Relaxed structures: I-43m Li3NbO4(110) on P21/c Pb2O3(10-1)

2 cells of Li3NbO4(110) on 2 of Pb2O3(10-1), with [001] along [101]; the film is strained by +1.6% and −4.3% in the plane and +0.3% along its normal. The learned potential PET-MAD placed the film on the substrate, for up to three pairs of terminations. DFT then relaxed up to 6 Å on each side of the interface, with the rest of the substrate held and the rest of the film rigid, and the same atoms of each slab alone.

The strained slab of I-43m Li3NbO4(110) alone (72 Li, 24 Nb and 96 O atoms), relaxed in r2SCAN+rVV10:
192
Lattice="0 8.4903 0 -11.3174 0 0 0 0 30.72" pbc="T T F"
O -9.186 2.369 6.566
O -6.297 2.677 6.614
O -3.527 6.614 6.565
O -0.638 6.922 6.613
Li -9.147 0.559 6.69
Li -3.489 4.804 6.69
Li -0.583 0.276 6.767
Li -6.242 4.522 6.767
Nb -7.778 2.69 7.677
Nb -2.119 6.934 7.676
O -2.076 0.336 7.953
O -10.558 0.456 7.985
Li -5.016 2.292 7.987
Li -10.505 2.582 7.991
O -7.735 4.582 7.953
O -4.899 4.702 7.985
Li -10.674 6.538 7.987
Li -4.846 6.828 7.991
O -7.836 0.438 8.06
O -4.961 0.365 8.104
O -10.62 4.61 8.104
O -2.177 4.684 8.059
Li -2.174 2.22 8.247
Li -7.832 6.468 8.246
Nb -6.212 0.226 9.411
Li -3.51 0.486 9.425
O -9.136 2.398 9.435
O -6.489 2.351 9.436
O -3.59 2.596 9.417
O -0.76 2.579 9.416
Nb -0.553 4.471 9.411
Li -9.168 4.736 9.426
O -3.477 6.644 9.435
O -0.83 6.597 9.436
O -9.248 6.841 9.417
O -6.419 6.824 9.416
Nb -9.422 0.238 9.475
Li -0.808 0.57 9.471
Nb -3.764 4.483 9.474
Li -6.467 4.816 9.471
O -7.871 0.469 10.817
O -2.212 4.714 10.817
O -2.174 0.269 10.901
O -10.652 0.393 10.86
O -5.063 0.364 10.893
Li -2.174 2.312 10.927
O -7.832 4.514 10.901
O -10.722 4.609 10.893
O -4.993 4.639 10.86
Li -7.833 6.558 10.928
Li -4.925 2.395 11.039
Li -10.584 6.64 11.039
Li -10.764 2.472 11.053
Nb -7.84 2.644 11.078
Li -5.105 6.717 11.053
Nb -2.181 6.889 11.078
Li -3.71 0.408 12.333
Li -0.656 0.413 12.334
O -9.222 2.47 12.327
O -6.457 2.467 12.328
Li -9.368 4.654 12.333
Li -6.315 4.658 12.334
O -3.564 6.715 12.327
O -0.798 6.712 12.328
Li -9.371 0.408 12.459
Li -6.312 0.412 12.46
O -3.565 2.47 12.466
O -0.798 2.467 12.468
Li -3.712 4.653 12.459
Li -0.654 4.657 12.46
O -9.224 6.715 12.466
O -6.456 6.712 12.468
Nb -2.182 2.642 13.711
Nb -7.841 6.887 13.711
Li -10.584 2.439 13.755
Li -5.099 2.432 13.755
Li -10.758 6.677 13.755
Li -4.925 6.684 13.755
O -7.839 0.265 13.894
O -10.7 0.384 13.932
O -4.978 0.384 13.932
Li -7.845 2.316 13.893
O -2.18 4.51 13.894
O -10.637 4.629 13.932
O -5.041 4.629 13.932
Li -2.186 6.561 13.893
O -2.182 0.475 13.993
O -7.841 4.72 13.993
Nb -3.792 0.209 15.362
Nb -0.568 0.213 15.361
Li -9.178 0.573 15.362
Li -6.496 0.575 15.361
O -3.497 2.374 15.361
O -0.856 2.382 15.362
O -9.235 2.591 15.362
O -6.444 2.595 15.363
Nb -9.451 4.455 15.362
Nb -6.227 4.458 15.361
Li -3.52 4.818 15.362
Li -0.837 4.82 15.361
O -9.156 6.619 15.361
O -6.515 6.627 15.362
O -3.576 6.836 15.362
O -0.786 6.84 15.363
O -2.183 0.475 16.728
O -7.842 4.721 16.728
O -7.839 0.264 16.828
O -10.704 0.385 16.794
O -4.978 0.383 16.792
Li -7.844 2.315 16.829
O -2.18 4.509 16.828
O -10.636 4.628 16.792
O -5.045 4.63 16.794
Li -2.185 6.56 16.829
Li -10.585 2.439 16.968
Li -5.1 2.435 16.971
Nb -2.18 2.641 17.013
Li -10.758 6.68 16.971
Li -4.926 6.684 16.968
Nb -7.839 6.886 17.013
Li -9.368 0.408 18.263
Li -6.315 0.413 18.264
O -3.564 2.47 18.256
O -0.798 2.467 18.257
Li -3.71 4.654 18.263
Li -0.656 4.658 18.264
O -9.222 6.715 18.256
O -6.457 6.712 18.257
Li -3.712 0.408 18.389
Li -0.654 0.412 18.39
O -9.224 2.47 18.396
O -6.456 2.467 18.397
Li -9.371 4.653 18.389
Li -6.312 4.657 18.39
O -3.565 6.715 18.396
O -0.798 6.712 18.397
Nb -7.842 2.644 19.645
Nb -2.183 6.89 19.645
Li -4.928 2.385 19.675
Li -10.762 2.469 19.665
Li -10.586 6.63 19.675
Li -5.103 6.715 19.665
O -2.174 0.27 19.819
O -5.061 0.365 19.824
Li -2.176 2.312 19.788
O -7.833 4.515 19.819
O -10.72 4.61 19.824
Li -7.835 6.557 19.788
O -10.653 0.393 19.854
O -7.869 0.471 19.901
O -4.995 4.638 19.854
O -2.211 4.716 19.901
Nb -9.427 0.234 21.239
Li -0.809 0.57 21.244
Nb -3.768 4.479 21.239
Li -6.468 4.815 21.244
Nb -6.209 0.218 21.304
Li -3.498 0.493 21.299
O -6.494 2.347 21.293
O -9.129 2.393 21.286
O -3.594 2.59 21.301
O -0.752 2.574 21.303
Nb -0.551 4.463 21.304
Li -9.157 4.738 21.299
O -3.47 6.638 21.286
O -0.835 6.592 21.293
O -9.253 6.836 21.301
O -6.41 6.819 21.303
Li -2.176 2.211 22.451
Li -7.835 6.456 22.451
O -4.957 0.358 22.613
O -10.616 4.604 22.613
O -7.832 0.427 22.659
O -10.554 0.451 22.731
Li -5.032 2.286 22.716
Li -10.477 2.599 22.723
O -4.896 4.696 22.731
O -2.174 4.673 22.659
Li -10.69 6.531 22.716
Li -4.818 6.844 22.723
O -2.073 0.336 22.773
O -7.731 4.581 22.773
Nb -7.766 2.687 23.052
Nb -2.107 6.932 23.052
Li -0.574 0.282 23.944
Li -6.232 4.528 23.944
Li -9.146 0.555 24.006
Li -3.487 4.801 24.006
O -6.279 2.683 24.111
O -0.62 6.928 24.111
O -9.183 2.356 24.155
O -3.525 6.601 24.155
